Relaxed crystal structures

YMnNi (Imma), relaxed in r2SCAN:
{"group": "Imma", "cell": {"a": 5.373, "b": 5.407, "c": 7.04}, "sites": [["Y", "4e", 0, 0.25, 0.6173], ["Mn", "4a", 0, 0, 0], ["Ni", "4c", 0.25, 0.25, 0.25]]}

Y2MnNi (Pmc21), relaxed in r2SCAN:
{"group": "Pmc2_1", "cell": {"a": 3.77, "b": 5.856, "c": 8.05}, "sites": [["Y", "2a", 0, 0.8649, 0.18], ["Y", "2b", 0.5, 0.644, 0.8228], ["Mn", "2a", 0, 0.3473, 0.0263], ["Ni", "2b", 0.5, 0.1125, 0.9665]]}

Y2MnNi (I41md), relaxed in r2SCAN:
{"group": "I4_1md", "cell": {"a": 4.007, "c": 22.286}, "sites": [["Y", "4a", 0, 0, 0.175], ["Y", "4a", 0, 0, 0.5698], ["Mn", "4a", 0, 0, 0.0252], ["Ni", "4a", 0, 0, 0.7135]]}

Y2FeNi (I41md), relaxed in r2SCAN:
{"group": "I4_1md", "cell": {"a": 3.984, "c": 21.454}, "sites": [["Y", "4a", 0, 0, 0.174], ["Y", "4a", 0, 0, 0.5689], ["Fe", "4a", 0, 0, 0.0247], ["Ni", "4a", 0, 0, 0.7167]]}

Y2CoNi (I41md), relaxed in r2SCAN:
{"group": "I4_1md", "cell": {"a": 3.874, "c": 22.067}, "sites": [["Y", "4a", 0, 0, 0.173], ["Y", "4a", 0, 0, 0.5639], ["Co", "4a", 0, 0, 0.0224], ["Ni", "4a", 0, 0, 0.7094]]}

Y2MnNi2 (Cmce), relaxed in r2SCAN:
{"group": "Cmce", "cell": {"a": 5.457, "b": 9.212, "c": 7.523}, "sites": [["Y", "8f", 0, 0.1627, 0.4005], ["Mn", "4a", 0, 0, 0], ["Ni", "8e", 0.25, 0.4085, 0.25]]}

Y2FeNi2 (Cmce), relaxed in r2SCAN:
{"group": "Cmce", "cell": {"a": 5.43, "b": 9.505, "c": 7.047}, "sites": [["Y", "8f", 0, 0.1641, 0.4015], ["Fe", "4a", 0, 0, 0], ["Ni", "8e", 0.25, 0.4108, 0.25]]}

Y2Mn2Ni (Cmce), relaxed in r2SCAN:
{"group": "Cmce", "cell": {"a": 6.105, "b": 10.152, "c": 6.681}, "sites": [["Y", "8f", 0, 0.1758, 0.3863], ["Ni", "4a", 0, 0, 0], ["Mn", "8e", 0.25, 0.4251, 0.25]]}
